Relaxed structures from a DFT study of Al on W's site paired with one W vacancy in Al5W (P6322)

They can include metastable forms and reference structures, such as a clean host or a free molecule. Learned potentials proposed many of the starting structures, and made any amorphous part.

A periodic cell (Al181W34), relaxed in r2SCAN:
215
Lattice="7.3038 -12.6506 0 -7.3038 -12.6506 0 0 0 -17.6674" pbc="T T T"
Al 0.792 -21.085 -17.66
Al -1.614 -19.662 -17.665
Al 3.256 -19.656 -17.657
Al 0.82 -18.287 -17.662
Al -1.645 -16.866 -17.659
Al 3.229 -16.864 -17.661
Al -4.047 -15.445 -17.659
Al 0.822 -15.44 -17.662
Al -6.48 -14.073 -17.665
Al -1.611 -14.071 -17.657
Al 3.26 -14.074 -17.658
Al -4.078 -12.653 -17.652
Al 0.794 -12.651 -17.654
Al 5.663 -12.645 -17.662
Al -6.482 -11.227 -17.659
Al 3.257 -11.226 -17.663
Al -4.048 -9.857 -17.651
Al 0.826 -9.852 -17.651
Al -1.643 -8.432 -17.655
Al 3.23 -8.432 -17.665
Al 0.823 -7.006 -17.66
Al -1.614 -5.641 -17.658
Al 3.254 -5.639 -17.664
Al 0.789 -4.214 -17.665
Al -1.606 -2.792 -17.662
Al -1.613 -11.222 -17.647
W 0.003 -22.488 -15.461
Al -2.431 -21.083 -15.459
Al 0.004 -19.679 -15.458
W -2.432 -18.274 -15.462
W 2.435 -18.275 -15.463
Al -4.869 -16.865 -15.457
Al 0.001 -16.867 -15.459
Al -2.434 -15.456 -15.457
Al 2.435 -15.461 -15.462
W -4.867 -14.056 -15.455
W 0.003 -14.058 -15.463
W 4.877 -14.055 -15.463
Al -7.299 -12.651 -15.457
Al 2.442 -12.653 -15.457
Al -4.863 -11.243 -15.451
Al 0.003 -11.245 -15.463
Al 4.874 -11.243 -15.46
W -2.433 -9.836 -15.454
W 2.443 -9.835 -15.462
Al 0.004 -8.429 -15.457
Al -2.436 -7.032 -15.455
Al 2.439 -7.028 -15.459
W 0.004 -5.618 -15.463
Al -2.43 -4.215 -15.459
Al 0.006 -2.809 -15.458
Al -2.434 -12.65 -15.448
Al -4.861 -8.432 -15.447
Al -0.818 -23.88 -13.256
Al -0.788 -21.087 -13.254
Al -3.252 -19.661 -13.254
Al 1.624 -19.666 -13.254
Al -0.822 -18.294 -13.257
Al -3.225 -16.867 -13.261
Al 1.648 -16.871 -13.265
Al -0.817 -15.445 -13.262
Al 4.05 -15.444 -13.265
Al 1.613 -14.07 -13.26
Al -0.787 -12.658 -13.268
Al 4.082 -12.656 -13.258
Al -5.656 -12.649 -13.253
Al 1.633 -11.229 -13.275
Al -5.686 -9.859 -13.254
Al -0.816 -9.853 -13.268
Al 4.054 -9.854 -13.256
Al 1.643 -8.44 -13.255
Al -0.815 -7.005 -13.264
Al -3.252 -5.64 -13.262
Al 1.618 -5.644 -13.261
Al -0.783 -4.213 -13.258
Al -0.819 -1.426 -13.253
Al -5.682 -15.439 -13.248
Al -3.248 -14.053 -13.234
Al -3.237 -11.229 -13.239
Al -3.204 -8.455 -13.228
Al -0.001 -22.491 -11.056
W 0.002 -19.685 -11.055
Al 2.441 -18.285 -11.062
Al 0.004 -16.878 -11.077
W -2.441 -15.482 -11.071
W 2.446 -15.477 -11.069
Al 2.43 -12.651 -11.067
W -4.866 -11.251 -11.051
W 0.058 -11.239 -11.143
Al 2.433 -9.835 -11.054
Al -4.846 -8.447 -11.065
Al -0.005 -8.438 -11.076
W -2.426 -7 -11.068
Al 0.009 -5.618 -11.057
Al -2.427 -4.212 -11.069
Al 2.436 -4.221 -11.06
Al -0.001 -0.004 -11.054
Al -2.429 -18.273 -11.049
Al -0.003 -14.053 -11.047
Al 4.862 -14.055 -11.047
Al -4.853 -14.044 -11.048
Al -2.371 -12.604 -10.996
W 4.871 -11.245 -11.047
Al -2.365 -9.909 -10.962
Al 4.866 -8.435 -11.049
W 2.44 -7.026 -11.046
W 0.004 -2.807 -11.035
Al 0.805 -23.883 -8.859
Al 0.785 -21.099 -8.866
Al 0.842 -18.325 -8.861
Al 3.241 -16.898 -8.863
Al 0.835 -15.455 -8.893
Al -4.065 -15.445 -8.855
Al -1.632 -14.091 -8.888
Al 0.655 -12.589 -8.905
Al 3.231 -11.209 -8.857
Al -4.012 -9.887 -8.879
Al 0.697 -9.905 -8.874
Al -1.671 -8.452 -8.883
Al 0.824 -7.007 -8.857
Al -1.602 -5.636 -8.86
Al -1.622 -19.658 -8.847
Al -4.037 -18.284 -8.84
Al -1.625 -16.843 -8.848
Al 5.679 -15.433 -8.835
Al -6.469 -14.059 -8.831
Al 3.197 -14.07 -8.842
Al -4.055 -12.634 -8.85
Al 5.64 -12.649 -8.837
Al 5.685 -9.849 -8.841
Al 3.193 -8.447 -8.84
Al -4.026 -7.049 -8.841
Al 0.792 -4.212 -8.832
Al 0.01 -14.093 -6.67
Al -2.445 -12.667 -6.694
Al -2.454 -9.822 -6.659
W 0.023 -22.487 -6.631
Al 2.362 -21.025 -6.624
Al -0.018 -19.686 -6.629
W -2.425 -18.259 -6.624
W 2.423 -18.268 -6.626
Al 0.007 -16.949 -6.637
Al -2.482 -15.496 -6.628
Al 2.477 -15.501 -6.638
W 4.844 -14.051 -6.623
W -4.846 -14.044 -6.609
Al 7.296 -12.652 -6.628
Al 2.475 -12.611 -6.649
Al -4.907 -11.271 -6.628
Al -0.002 -11.241 -6.636
Al 4.87 -11.235 -6.63
W 2.403 -9.852 -6.629
Al 0.047 -8.407 -6.643
Al 4.86 -8.435 -6.634
Al -2.453 -6.955 -6.627
Al 2.441 -7.03 -6.629
W -0.007 -5.643 -6.628
Al -2.426 -4.206 -6.632
Al 2.424 -4.225 -6.625
Al 0.003 -2.806 -6.628
Al -0.808 -23.874 -4.416
Al -0.79 -21.092 -4.412
Al 1.59 -19.62 -4.394
Al -0.844 -18.301 -4.393
Al 4.024 -18.258 -4.397
Al -3.243 -16.883 -4.394
Al 1.611 -16.822 -4.419
Al -5.682 -15.448 -4.419
Al -0.842 -15.424 -4.387
Al 4.058 -15.44 -4.399
Al -3.222 -14.071 -4.417
Al 1.607 -14.076 -4.386
Al -5.659 -12.663 -4.394
Al -0.809 -12.6 -4.379
Al 4.093 -12.643 -4.408
Al 1.591 -11.255 -4.405
Al -3.279 -11.201 -4.368
Al 4.041 -9.862 -4.42
Al -5.665 -9.846 -4.409
Al -3.234 -8.405 -4.378
Al 1.657 -8.444 -4.406
Al -0.846 -7.034 -4.416
Al 4.052 -7.018 -4.414
Al 1.607 -5.655 -4.417
Al -0.79 -4.222 -4.422
Al -0.817 -1.421 -4.421
Al -0.831 -9.859 -4.348
Al 0.003 -22.489 -2.205
Al 2.428 -21.075 -2.173
W -0.003 -19.68 -2.198
Al -2.44 -18.28 -2.197
Al 2.425 -18.259 -2.195
Al -0.007 -16.863 -2.183
W -2.444 -15.466 -2.194
W 2.444 -15.46 -2.193
Al -4.864 -14.061 -2.196
Al -0.005 -14.046 -2.215
Al 4.875 -14.05 -2.199
Al 2.436 -12.651 -2.177
Al -2.437 -12.642 -2.161
Al 7.303 -12.648 -2.195
W -4.879 -11.251 -2.186
W 0.009 -11.234 -2.155
W 4.87 -11.243 -2.208
Al -2.444 -9.831 -2.201
Al 2.438 -9.84 -2.198
Al 0.004 -8.429 -2.17
Al 4.869 -8.437 -2.204
W -2.442 -7.012 -2.19
W 2.432 -7.03 -2.207
Al -0.005 -5.625 -2.206
Al -2.43 -4.213 -2.187
Al 2.427 -4.22 -2.196
W 0.001 -2.811 -2.216
Al -1.611 -22.505 0.001

A periodic cell (Al181W34), relaxed in r2SCAN:
215
Lattice="7.3038 -12.6506 0 -7.3038 -12.6506 0 0 0 -17.6674" pbc="T T T"
Al -1.65 -16.872 -17.663
Al 3.227 -16.866 -17.665
W 0.002 -22.493 -15.458
Al 2.432 -21.086 -15.473
Al 0 -19.683 -15.464
W -2.438 -18.277 -15.458
W 2.434 -18.272 -15.46
Al 0.002 -16.874 -15.473
Al 4.869 -16.865 -15.464
Al -2.443 -15.466 -15.474
Al 2.43 -15.455 -15.466
W -4.871 -14.056 -15.463
W -0.006 -14.067 -15.489
W 4.867 -14.055 -15.465
Al -7.3 -12.652 -15.463
Al -2.435 -12.652 -15.487
Al 2.434 -12.649 -15.49
Al -4.865 -11.245 -15.463
Al -0.001 -11.246 -15.452
Al 4.875 -11.248 -15.471
W -2.443 -9.834 -15.478
W 2.445 -9.84 -15.479
Al -0.002 -8.436 -15.489
Al 4.868 -8.431 -15.472
Al -2.436 -7.024 -15.469
Al 2.43 -7.037 -15.465
W -0.001 -5.627 -15.463
Al 2.428 -4.223 -15.465
Al -0.001 -2.812 -15.463
Al -0.814 -23.883 -13.253
Al -0.789 -21.09 -13.254
Al 1.614 -19.662 -13.258
Al -0.828 -18.295 -13.26
Al -3.236 -16.875 -13.258
Al 1.644 -16.864 -13.262
Al -0.831 -15.459 -13.284
Al 4.045 -15.438 -13.261
Al -3.268 -14.093 -13.273
Al 1.588 -14.046 -13.26
Al -0.778 -12.672 -13.295
Al 4.1 -12.654 -13.271
Al -5.653 -12.65 -13.257
Al -3.219 -11.226 -13.251
Al 1.62 -11.214 -13.289
Al -5.682 -9.859 -13.252
Al -0.84 -9.857 -13.284
Al 4.064 -9.855 -13.272
Al 1.625 -8.463 -13.252
Al -3.235 -8.423 -13.27
Al -0.833 -6.999 -13.264
Al 4.04 -7.018 -13.252
Al 1.608 -5.654 -13.258
Al -3.253 -5.637 -13.255
Al -0.79 -4.212 -13.261
Al 1.608 -2.802 -13.259
Al -0.813 -1.426 -13.26
W 0.001 -19.68 -11.056
Al 2.445 -18.285 -11.057
Al 0.004 -16.886 -11.075
W -2.44 -15.45 -11.071
W 2.445 -15.467 -11.068
Al -4.884 -14.056 -11.051
W 4.85 -11.25 -11.052
Al -2.423 -4.223 -11.056
Al 2.433 -4.22 -11.054
Al -0.003 -22.494 -11.048
Al -2.424 -21.073 -11.046
Al 2.427 -21.086 -11.044
Al -2.435 -18.265 -11.048
Al 0.008 -14.128 -11.041
Al 4.877 -14.066 -11.046
Al -2.498 -12.681 -11.039
Al 2.498 -12.691 -11.046
Al 7.298 -12.652 -11.045
W -4.857 -11.252 -11.046
Al 0.003 -11.238 -11.023
Al -2.485 -9.82 -11.03
Al 2.484 -9.794 -11.036
Al 0.012 -8.368 -11.004
W -2.418 -7.051 -11.041
W 2.427 -7.033 -11.038
Al 0.006 -5.618 -11.042
W 0 -2.81 -11.04
Al 0.842 -18.318 -8.861
Al 3.252 -16.896 -8.865
Al 0.858 -15.482 -8.859
Al -4.053 -15.43 -8.855
Al -1.589 -14.047 -8.869
Al 0.801 -23.878 -8.844
Al 0.79 -21.094 -8.846
Al -1.606 -19.643 -8.842
Al -4.035 -18.269 -8.835
Al -1.618 -16.818 -8.844
Al 5.687 -15.447 -8.826
Al 3.229 -14.093 -8.818
Al -4.107 -12.634 -8.821
Al 0.807 -12.643 -8.802
Al 5.634 -12.649 -8.835
Al 3.242 -11.191 -8.843
Al -4.065 -9.867 -8.819
Al 5.681 -9.846 -8.842
Al -1.625 -8.488 -8.809
Al 3.243 -8.404 -8.815
Al -4.034 -7.036 -8.832
Al 0.844 -7.013 -8.797
Al -1.6 -5.665 -8.833
Al 0.791 -4.213 -8.829
Al 0.812 -1.42 -8.826
Al -1.539 -11.245 -8.677
Al 0.818 -9.923 -8.685
W -0.003 -22.488 -6.631
Al -2.424 -21.077 -6.617
Al 2.426 -21.075 -6.614
Al 0 -19.689 -6.626
W 2.421 -18.251 -6.635
W -2.417 -18.244 -6.628
Al -0.001 -16.946 -6.617
Al -2.487 -15.486 -6.62
Al 2.498 -15.499 -6.618
Al 0.003 -14.071 -6.593
W -4.836 -14.042 -6.626
W 4.833 -14.041 -6.62
Al -2.467 -12.559 -6.561
Al 2.458 -12.56 -6.614
Al 7.298 -12.646 -6.625
Al -4.895 -11.23 -6.615
Al 4.882 -11.227 -6.624
W -2.525 -9.803 -6.598
W 2.522 -9.796 -6.606
Al 0.001 -8.52 -6.589
Al -2.436 -7.034 -6.623
Al 2.442 -7.021 -6.615
W 0 -5.627 -6.624
Al -2.424 -4.227 -6.624
Al 2.428 -4.217 -6.624
Al -0.001 -2.805 -6.624
Al 1.563 -11.229 -4.484
Al -0.82 -9.905 -4.486
Al -0.81 -23.871 -4.408
Al 1.608 -22.491 -4.41
Al -0.791 -21.089 -4.405
Al 1.605 -19.645 -4.41
Al -0.839 -18.312 -4.394
Al 4.038 -18.279 -4.418
Al -3.241 -16.885 -4.393
Al 1.627 -16.837 -4.408
Al -0.841 -15.458 -4.37
Al -5.685 -15.438 -4.421
Al 4.066 -15.44 -4.394
Al -3.228 -14.073 -4.408
Al 1.616 -14.078 -4.374
Al -5.653 -12.648 -4.414
Al -0.799 -12.644 -4.374
Al 4.091 -12.632 -4.407
Al -3.283 -11.186 -4.391
Al 4.058 -9.859 -4.405
Al -3.239 -8.412 -4.407
Al 1.645 -8.443 -4.425
Al -0.83 -7.027 -4.429
Al 4.044 -7.022 -4.42
Al 1.607 -5.646 -4.416
Al -0.787 -4.218 -4.418
Al -0.819 -1.418 -4.422
Al 0 -22.488 -2.206
Al 2.429 -21.076 -2.208
W -0.002 -19.674 -2.2
Al -2.442 -18.282 -2.199
Al 2.433 -18.265 -2.206
Al -0.004 -16.874 -2.179
W -2.448 -15.472 -2.19
W 2.446 -15.46 -2.191
Al -4.87 -14.054 -2.207
Al -0.004 -14.056 -2.22
Al 4.873 -14.046 -2.201
Al -7.302 -12.648 -2.207
Al -2.442 -12.643 -2.193
Al 2.43 -12.634 -2.212
W -4.875 -11.243 -2.205
W -0.008 -11.234 -2.213
W 4.875 -11.246 -2.203
Al -2.431 -9.826 -2.214
Al 2.427 -9.847 -2.223
Al -0.009 -8.442 -2.243
Al 4.868 -8.435 -2.207
W -2.439 -7.017 -2.211
W 2.431 -7.029 -2.214
Al -0.005 -5.627 -2.211
Al -2.433 -4.217 -2.198
Al 2.424 -4.218 -2.2
W -0.001 -2.806 -2.213
Al -1.611 -22.505 -0.003
Al 0.789 -21.088 -0.005
Al -1.615 -19.661 -0.001
Al 3.254 -19.659 -0.003
Al 0.827 -18.293 -0.001
Al -4.056 -15.445 -0.001
Al 0.822 -15.441 -0.002
Al 5.689 -15.442 -0.001
Al -1.617 -14.076 -0.009
Al 3.254 -14.068 -0.005
Al -4.081 -12.65 -0.003
Al 0.786 -12.647 -0.013
Al 5.664 -12.649 0
Al -6.483 -11.227 0
Al -1.613 -11.223 -0.009
Al 3.255 -11.224 -0.013
Al -4.048 -9.854 -0.008
Al 0.82 -9.854 -0.018
Al -1.644 -8.43 -0.014
Al 3.223 -8.436 -0.01
Al 0.819 -7.016 -0.011
Al -1.614 -5.64 0
Al 3.25 -5.644 0.001
Al 0.785 -4.218 -0.001
Al 0.819 -1.423 -0.001

A periodic cell (Al181W34), relaxed in r2SCAN:
215
Lattice="7.3038 -12.6506 0 -7.3038 -12.6506 0 0 0 -17.6674" pbc="T T T"
Al 3.257 -19.654 -17.663
Al 3.226 -16.866 -17.662
Al -6.479 -14.072 -17.663
Al 3.256 -14.075 -17.658
Al -4.076 -12.651 -17.662
Al 0.787 -12.651 -17.66
Al 5.663 -12.647 -17.658
Al -6.48 -11.228 -17.657
Al -1.611 -11.222 -17.664
Al 0.825 -9.856 -17.659
Al -1.61 -5.634 -17.663
Al 0.79 -4.21 -17.662
Al -1.608 -2.786 -17.658
W 0.01 -22.493 -15.453
Al -2.427 -21.084 -15.465
Al 0.003 -19.685 -15.463
W -2.435 -18.277 -15.463
W 2.439 -18.278 -15.46
Al 0.006 -16.878 -15.472
Al 4.871 -16.859 -15.461
Al -2.438 -15.47 -15.477
Al 2.43 -15.461 -15.462
W -4.863 -14.054 -15.456
W -0.005 -14.072 -15.477
W 4.87 -14.048 -15.451
Al -2.43 -12.656 -15.483
Al -7.292 -12.649 -15.453
Al 2.441 -12.644 -15.481
Al 4.879 -11.244 -15.464
W -2.433 -9.829 -15.484
W 2.452 -9.835 -15.474
Al -4.868 -8.438 -15.469
Al -0.001 -8.43 -15.481
Al -2.432 -7.022 -15.472
Al 2.437 -7.031 -15.465
W 0.003 -5.62 -15.463
Al 2.432 -4.216 -15.46
Al 0.004 -2.804 -15.457
Al -4.854 -11.245 -15.45
Al 0.004 -11.245 -15.435
Al -0.811 -23.881 -13.25
Al -0.782 -21.097 -13.252
Al 1.621 -19.665 -13.259
Al -0.825 -18.302 -13.26
Al 4.051 -18.275 -13.26
Al -3.237 -16.893 -13.263
Al 1.647 -16.872 -13.262
Al -0.826 -15.479 -13.284
Al 4.049 -15.436 -13.257
Al -3.264 -14.114 -13.272
Al 1.606 -14.065 -13.265
Al -0.771 -12.683 -13.285
Al 4.095 -12.648 -13.254
Al 1.63 -11.216 -13.274
Al -0.83 -9.864 -13.276
Al 4.057 -9.854 -13.259
Al 1.644 -8.453 -13.258
Al -3.214 -8.42 -13.276
Al -0.83 -6.971 -13.281
Al 4.052 -7.023 -13.257
Al 1.617 -5.641 -13.263
Al -0.789 -4.198 -13.258
Al 1.615 -2.796 -13.252
Al -5.638 -12.645 -13.242
Al -3.201 -11.213 -13.246
Al -5.672 -9.865 -13.242
Al -0.809 -1.417 -13.249
W 0.013 -19.701 -11.055
Al 2.454 -18.29 -11.056
Al -4.86 -16.867 -11.052
Al 0.005 -16.919 -11.069
W -2.446 -15.499 -11.095
W 2.441 -15.465 -11.062
W 4.867 -11.241 -11.061
Al -4.858 -8.433 -11.054
Al 0.026 -8.306 -11.079
W -2.411 -7.005 -11.074
W 2.453 -7.018 -11.052
Al 0.02 -5.586 -11.052
Al -2.425 -4.207 -11.058
Al 0 -22.5 -11.045
Al -2.431 -21.082 -11.044
Al -2.429 -18.28 -11.05
Al 0.025 -14.178 -11.046
Al -4.87 -14.063 -11.039
Al 4.881 -14.055 -11.038
Al -2.484 -12.747 -11.047
Al 2.485 -12.697 -11.021
Al -7.302 -12.645 -11.041
Al -0.028 -11.309 -10.961
W -4.823 -11.249 -11.019
Al -2.455 -9.786 -11.035
Al 2.45 -9.809 -11.027
W 0.006 -2.796 -11.028
Al 0.749 -21.1 -8.854
Al 0.856 -18.33 -8.861
Al 3.249 -16.902 -8.856
Al -1.604 -16.811 -8.852
Al 0.846 -15.456 -8.878
Al -4.023 -15.413 -8.853
Al -1.505 -14.006 -8.914
W -1.788 -11.271 -8.903
Al 3.164 -11.24 -8.859
Al -1.613 -8.501 -8.894
Al -1.581 -5.642 -8.854
Al 0.796 -23.88 -8.838
Al -1.621 -19.651 -8.845
Al -4.029 -18.263 -8.842
Al 5.677 -15.432 -8.82
Al 3.206 -14.063 -8.821
Al -4.108 -12.627 -8.783
Al 5.622 -12.641 -8.831
Al -4.074 -9.882 -8.811
Al 0.685 -9.923 -8.805
Al 5.65 -9.864 -8.845
Al 3.198 -8.437 -8.822
Al -3.994 -7.065 -8.822
Al 0.837 -7.007 -8.832
Al 0.803 -4.198 -8.824
Al 0.811 -1.413 -8.811
Al -0.019 -11.306 -6.756
Al 0.05 -14.125 -6.673
Al -2.493 -12.651 -6.688
Al 2.462 -12.622 -6.662
Al -2.448 -9.83 -6.667
W -0.025 -22.479 -6.625
Al 2.37 -21.059 -6.634
Al -0.015 -19.691 -6.626
W 2.441 -18.29 -6.628
W -2.419 -18.24 -6.633
Al 0.023 -16.97 -6.63
Al -4.871 -16.855 -6.629
Al -2.464 -15.459 -6.643
Al 2.501 -15.515 -6.63
W 4.854 -14.057 -6.602
W -4.874 -14.048 -6.598
Al 7.266 -12.657 -6.615
Al -4.979 -11.271 -6.587
Al 4.848 -11.237 -6.631
W 2.399 -9.85 -6.616
Al 0.068 -8.375 -6.602
Al 4.855 -8.433 -6.627
Al -2.413 -6.993 -6.642
Al 2.45 -7.007 -6.624
W 0.004 -5.608 -6.616
Al -2.419 -4.221 -6.625
Al -0.005 -2.809 -6.618
Al 1.611 -22.493 -4.399
Al -0.798 -21.088 -4.408
Al -3.249 -19.66 -4.417
Al 1.594 -19.631 -4.403
Al -0.842 -18.298 -4.397
Al 4.037 -18.273 -4.404
Al -3.235 -16.867 -4.406
Al 1.626 -16.835 -4.417
Al -0.834 -15.423 -4.393
Al 4.061 -15.443 -4.393
Al -3.237 -14.074 -4.419
Al 1.621 -14.082 -4.383
Al -5.678 -12.671 -4.38
Al -0.798 -12.596 -4.413
Al 4.079 -12.644 -4.412
Al 1.578 -11.253 -4.424
Al -3.296 -11.188 -4.391
Al 6.474 -11.226 -4.411
Al -0.813 -9.875 -4.409
Al 4.038 -9.861 -4.419
Al -3.233 -8.396 -4.383
Al 1.668 -8.44 -4.403
Al -0.839 -7.022 -4.41
Al 1.614 -5.645 -4.415
Al -0.792 -4.216 -4.414
Al 1.615 -2.803 -4.414
Al -0.819 -1.422 -4.412
Al -0.003 -22.492 -2.204
Al 2.429 -21.072 -2.18
W -0.002 -19.674 -2.204
Al -2.439 -18.275 -2.204
Al 2.429 -18.258 -2.2
Al -0.005 -16.859 -2.187
W -2.441 -15.464 -2.198
W 2.443 -15.459 -2.191
Al -4.864 -14.063 -2.195
Al -0.008 -14.041 -2.23
Al 4.871 -14.048 -2.193
Al -2.436 -12.639 -2.181
Al 2.431 -12.649 -2.185
Al 7.297 -12.646 -2.193
W -4.88 -11.252 -2.192
W 0.002 -11.23 -2.174
W 4.864 -11.247 -2.208
Al -2.437 -9.828 -2.232
Al 2.43 -9.845 -2.203
Al 0.001 -8.431 -2.189
Al 4.866 -8.437 -2.207
W -2.441 -7.006 -2.188
W 2.434 -7.027 -2.211
Al -0.001 -5.621 -2.204
Al -2.431 -4.211 -2.191
Al 2.431 -4.219 -2.202
W 0.001 -2.81 -2.209
Al -1.61 -22.508 0
Al 0.786 -21.089 -0.002
Al -1.615 -19.66 -0.004
Al 0.823 -18.292 0
Al -1.646 -16.87 0
Al -4.049 -15.445 0.002
Al 0.821 -15.441 -0.001
Al -1.612 -14.075 -0.004
Al 3.259 -11.221 -0.002
Al -4.047 -9.859 0
Al -1.646 -8.43 -0.006
Al 3.227 -8.431 -0.003
Al 0.824 -7.006 -0.001
Al 3.254 -5.64 -0.001

A periodic cell (Al181W34), relaxed in r2SCAN:
215
Lattice="7.3038 -12.6506 0 -7.3038 -12.6506 0 0 0 -17.6674" pbc="T T T"
Al 3.225 -16.866 -17.665
Al -6.48 -14.07 -17.664
Al 3.257 -14.074 -17.662
Al -4.077 -12.65 -17.662
Al 0.785 -12.65 -17.664
Al 5.663 -12.647 -17.659
Al -6.482 -11.229 -17.656
Al 0.824 -9.851 -17.662
Al -1.609 -2.788 -17.661
W 0.008 -22.495 -15.45
Al -2.427 -21.085 -15.465
Al 0.005 -19.689 -15.46
W -2.433 -18.279 -15.461
W 2.439 -18.28 -15.462
Al 0.01 -16.883 -15.477
Al -2.438 -15.471 -15.482
Al 2.432 -15.466 -15.466
W -4.862 -14.054 -15.455
W -0.005 -14.073 -15.48
W 4.87 -14.049 -15.454
Al -2.432 -12.654 -15.486
Al -7.293 -12.649 -15.453
Al 2.44 -12.649 -15.488
Al 4.879 -11.244 -15.461
W -2.437 -9.828 -15.487
W 2.45 -9.835 -15.47
Al -4.868 -8.439 -15.47
Al -0.003 -8.424 -15.489
Al -2.433 -7.021 -15.474
Al 2.437 -7.029 -15.465
W 0.004 -5.617 -15.465
Al -2.432 -4.211 -15.462
Al 2.431 -4.216 -15.463
Al 0.004 -2.805 -15.459
Al -4.856 -11.244 -15.448
Al 0.001 -11.242 -15.443
Al 1.627 -19.677 -13.252
Al -0.819 -18.31 -13.26
Al 4.054 -18.276 -13.258
Al -3.238 -16.901 -13.264
Al 1.653 -16.886 -13.265
Al -0.826 -15.497 -13.299
Al -5.687 -15.447 -13.252
Al 4.056 -15.443 -13.261
Al -3.262 -14.122 -13.277
Al 1.607 -14.077 -13.271
Al -0.764 -12.69 -13.298
Al 4.098 -12.655 -13.257
Al 1.633 -11.215 -13.286
Al 4.057 -9.855 -13.256
Al -0.842 -9.839 -13.295
Al -3.221 -8.414 -13.273
Al 1.635 -8.441 -13.259
Al -0.832 -6.971 -13.28
Al 4.051 -7.025 -13.257
Al 1.615 -5.641 -13.264
Al -0.787 -4.199 -13.261
Al -0.813 -23.883 -13.244
Al -0.778 -21.101 -13.247
Al -5.638 -12.644 -13.238
Al -3.196 -11.209 -13.245
Al -5.668 -9.864 -13.235
Al -0.805 -1.42 -13.249
Al 2.462 -18.308 -11.052
Al -4.862 -16.872 -11.055
Al 0.022 -16.929 -11.071
W -2.437 -15.509 -11.097
W 2.465 -15.496 -11.072
Al 0.028 -14.206 -11.075
Al -2.468 -12.759 -11.077
Al -0.025 -11.245 -11.071
Al 0.011 -8.307 -11.059
W -2.409 -7.011 -11.067
W 2.453 -7.013 -11.052
Al -2.416 -4.218 -11.054
Al 0 -25.297 -11.034
Al 0.006 -22.504 -11.04
Al -2.427 -21.084 -11.042
W 0.02 -19.706 -11.047
Al -2.423 -18.284 -11.048
Al -4.865 -14.063 -11.041
Al 4.877 -14.065 -11.039
Al 2.467 -12.706 -11.043
W -4.808 -11.252 -11.013
W 4.845 -11.253 -11.046
Al -2.447 -9.775 -11.026
Al 2.446 -9.783 -11.034
Al -4.841 -8.452 -11.024
Al 0.018 -5.59 -11.049
W 0.01 -2.798 -11.029
W -1.702 -11.344 -8.978
Al 0.873 -18.352 -8.853
Al 3.261 -16.932 -8.856
Al 0.861 -15.484 -8.869
Al -4.045 -15.432 -8.855
Al -1.586 -14.057 -8.926
Al 0.708 -12.658 -8.874
Al 3.167 -11.196 -8.87
Al 0.777 -21.113 -8.841
Al -1.609 -19.656 -8.839
Al -4.027 -18.262 -8.84
Al -1.601 -16.828 -8.85
Al 5.685 -15.448 -8.819
Al -6.489 -14.057 -8.814
Al 3.22 -14.115 -8.822
Al -4.087 -12.626 -8.786
Al 5.613 -12.641 -8.831
Al -6.482 -11.228 -8.834
Al 0.709 -9.857 -8.821
Al 5.666 -9.858 -8.843
Al -1.625 -8.575 -8.805
Al 3.21 -8.412 -8.817
Al -3.969 -7.101 -8.801
Al 0.837 -6.997 -8.825
Al -1.58 -5.669 -8.838
Al 0.803 -4.196 -8.822
Al -3.979 -9.925 -8.727
Al -2.512 -12.545 -6.681
Al -0.122 -11.157 -6.705
W -0.022 -22.481 -6.624
Al 2.399 -21.063 -6.606
Al -0.002 -19.693 -6.622
W 2.435 -18.281 -6.622
W -2.413 -18.236 -6.632
Al 0.025 -16.966 -6.629
Al -4.867 -16.854 -6.623
Al 2.492 -15.531 -6.627
Al -2.463 -15.444 -6.639
W -4.868 -14.056 -6.606
Al 0.026 -14.126 -6.612
W 4.825 -14.042 -6.618
Al 7.266 -12.652 -6.62
Al 2.431 -12.599 -6.628
Al -4.968 -11.272 -6.581
Al 4.84 -11.232 -6.63
W 2.408 -9.833 -6.614
Al 0.051 -8.359 -6.592
Al 4.861 -8.427 -6.621
Al -2.412 -7.011 -6.627
Al 2.449 -7.001 -6.618
W 0.016 -5.59 -6.611
Al -2.421 -4.23 -6.623
Al -0.008 -2.801 -6.619
Al -0.791 -21.09 -4.405
Al -3.247 -19.658 -4.414
Al 1.598 -19.629 -4.398
Al -0.84 -18.3 -4.395
Al 4.033 -18.278 -4.406
Al -3.237 -16.864 -4.403
Al 1.623 -16.84 -4.409
Al -0.843 -15.434 -4.377
Al 4.056 -15.442 -4.398
Al -3.234 -14.06 -4.428
Al 1.61 -14.077 -4.378
Al 6.48 -14.068 -4.417
Al -5.674 -12.665 -4.383
Al -0.823 -12.569 -4.412
Al 4.079 -12.638 -4.407
Al 1.555 -11.231 -4.422
Al 6.478 -11.221 -4.41
Al -3.297 -11.146 -4.417
Al 4.037 -9.856 -4.416
Al -5.672 -9.844 -4.409
Al -0.864 -9.845 -4.409
Al -3.211 -8.421 -4.433
Al 1.664 -8.429 -4.4
Al -0.849 -7.027 -4.418
Al 1.613 -5.64 -4.409
Al -0.792 -4.214 -4.412
Al 1.616 -2.8 -4.417
Al 0 -22.491 -2.205
Al 2.436 -21.074 -2.199
W -0.003 -19.676 -2.2
Al -2.44 -18.275 -2.202
Al 2.429 -18.258 -2.2
Al -0.006 -16.86 -2.185
Al 4.87 -16.861 -2.194
W -2.446 -15.46 -2.196
W 2.441 -15.455 -2.194
Al -4.864 -14.058 -2.197
Al -0.016 -14.034 -2.229
Al 4.871 -14.047 -2.198
Al -2.447 -12.627 -2.192
Al 2.429 -12.642 -2.186
Al 7.296 -12.644 -2.195
W -4.887 -11.25 -2.185
W 0.002 -11.228 -2.17
W 4.861 -11.244 -2.206
Al -2.448 -9.827 -2.235
Al 2.429 -9.84 -2.203
Al -0.002 -8.43 -2.196
Al 4.868 -8.436 -2.205
W -2.442 -7.006 -2.194
W 2.433 -7.025 -2.207
Al -0.003 -5.621 -2.206
Al 2.43 -4.215 -2.203
W 0.001 -2.805 -2.211
Al -1.608 -22.506 -0.001
Al 0.791 -21.091 -0.004
Al -1.613 -19.659 -0.002
Al 3.256 -19.658 0.001
Al 0.824 -18.294 -0.001
Al -1.647 -16.869 0
Al -4.052 -15.443 0.001
Al 0.819 -15.439 -0.006
Al -1.614 -14.069 -0.009
Al -1.616 -11.219 -0.001
Al 3.258 -11.219 -0.001
Al -4.052 -9.856 -0.002
Al -1.647 -8.431 -0.011
Al 3.228 -8.43 -0.002
Al 0.824 -7.004 -0.003
Al -1.612 -5.634 0.002
Al 3.255 -5.638 -0.001
Al 0.789 -4.212 0.001
